Relaxed surfaces of ZrCuSi (Pnma)

Miller indices refer to the conventional cell with roughly a = 6.5 Å, b = 3.9 Å, c = 7.2 Å. A slab's termination, or an adsorbate's site, needn't be the most stable one. Unless it was free, the lattice is the bulk crystal's, which may come from another functional.

A (001) slab (4 Cu, 4 Si and 4 Zr atoms), relaxed in r2SCAN:
12
Lattice="3.9278 0 0 0 6.5082 0 0 0 21.1183" pbc="T T F"
Cu 0.982 0.966 7.582
Si 0.982 5.003 7.763
Zr 2.946 3.207 8.288
Zr 2.946 6.385 9.108
Si 0.982 1.824 9.804
Cu 0.982 4.273 10.098
Cu 2.946 2.235 11.02
Si 2.946 4.685 11.315
Zr 0.982 0.123 12.01
Zr 0.982 3.301 12.831
Si 2.946 1.505 13.356
Cu 2.946 5.542 13.536

A (001) slab with H added as an adsorbate (8 Cu, 1 H, 8 Si and 8 Zr atoms), relaxed in r2SCAN with the first 12 atoms held:
25
Lattice="3.9278 6.5082 0 -3.9278 6.5082 0 0 0 21.1183" pbc="T T F"
Cu -2.946 7.474 6.332
Cu 0.982 7.474 6.332
Si -2.946 5.003 6.513
Si 0.982 5.003 6.513
Zr -0.982 3.207 7.038
Zr -0.982 9.715 7.038
Zr -0.982 6.385 7.858
Zr 2.946 6.385 7.858
Si 0.982 1.824 8.554
Si 0.982 8.332 8.554
Cu 0.982 4.273 8.848
Cu 0.982 10.781 8.848
Cu -0.981 2.218 9.777
Cu -0.983 8.726 9.777
Si -0.99 4.675 10.049
Si -0.974 11.183 10.049
Zr -2.946 6.61 10.753
Zr 0.982 6.607 10.77
Zr 0.982 3.311 11.583
Zr 0.982 9.796 11.593
Si -1.001 8.016 12.094
Si 2.965 8.016 12.094
Cu -1 5.533 12.282
Cu 2.964 5.533 12.282
H 0.982 5.276 12.48

A (001) slab with CH3 added as an adsorbate (1 C, 8 Cu, 3 H, 8 Si and 8 Zr atoms), relaxed in r2SCAN with the first 12 atoms held:
28
Lattice="3.9278 6.5082 0 -3.9278 6.5082 0 0 0 21.1183" pbc="T T F"
Cu -2.946 7.474 6.332
Cu 0.982 7.474 6.332
Si -2.946 5.003 6.513
Si 0.982 5.003 6.513
Zr -0.982 3.207 7.038
Zr -0.982 9.715 7.038
Zr -0.982 6.385 7.858
Zr 2.946 6.385 7.858
Si 0.982 1.824 8.554
Si 0.982 8.332 8.554
Cu 0.982 4.273 8.848
Cu 0.982 10.781 8.848
Cu -0.976 2.221 9.774
Cu -0.988 8.73 9.774
Si -0.99 4.68 10.062
Si -0.974 11.188 10.062
Zr 0.982 6.616 10.734
Zr -2.946 6.603 10.755
Zr 0.982 3.332 11.603
Zr 0.982 9.783 11.584
Si -1.003 8.011 12.082
Si 2.967 8.011 12.082
Cu -1.012 5.541 12.3
Cu 2.976 5.541 12.3
C 0.982 4.985 13.372
H 0.982 3.98 13.849
H 0.138 5.508 13.881
H 1.825 5.508 13.881

A (001) slab with CH3 added as an adsorbate (1 C, 8 Cu, 3 H, 8 Si and 8 Zr atoms), relaxed in r2SCAN with the first 12 atoms held:
28
Lattice="3.9278 6.5082 0 -3.9278 6.5082 0 0 0 21.1183" pbc="T T F"
Cu -2.946 7.474 6.332
Cu 0.982 7.474 6.332
Si -2.946 5.003 6.513
Si 0.982 5.003 6.513
Zr -0.982 3.207 7.038
Zr -0.982 9.715 7.038
Zr -0.982 6.385 7.858
Zr 2.946 6.385 7.858
Si 0.982 1.824 8.554
Si 0.982 8.332 8.554
Cu 0.982 4.273 8.848
Cu 0.982 10.781 8.848
Cu -0.987 2.23 9.775
Cu -0.974 8.725 9.773
Si -0.982 4.681 10.069
Si -0.993 11.19 10.056
Zr 1.005 6.617 10.732
Zr -2.937 6.609 10.765
Zr 0.986 3.269 11.58
Zr 0.963 9.849 11.616
Si -0.949 8.014 12.084
Si 2.925 8.014 12.082
Cu 2.932 5.513 12.298
Cu -0.778 5.553 12.296
C 0.748 11.508 13.409
H -2.376 5.703 13.7
H 1.061 10.523 13.826
H -0.069 11.801 14.1
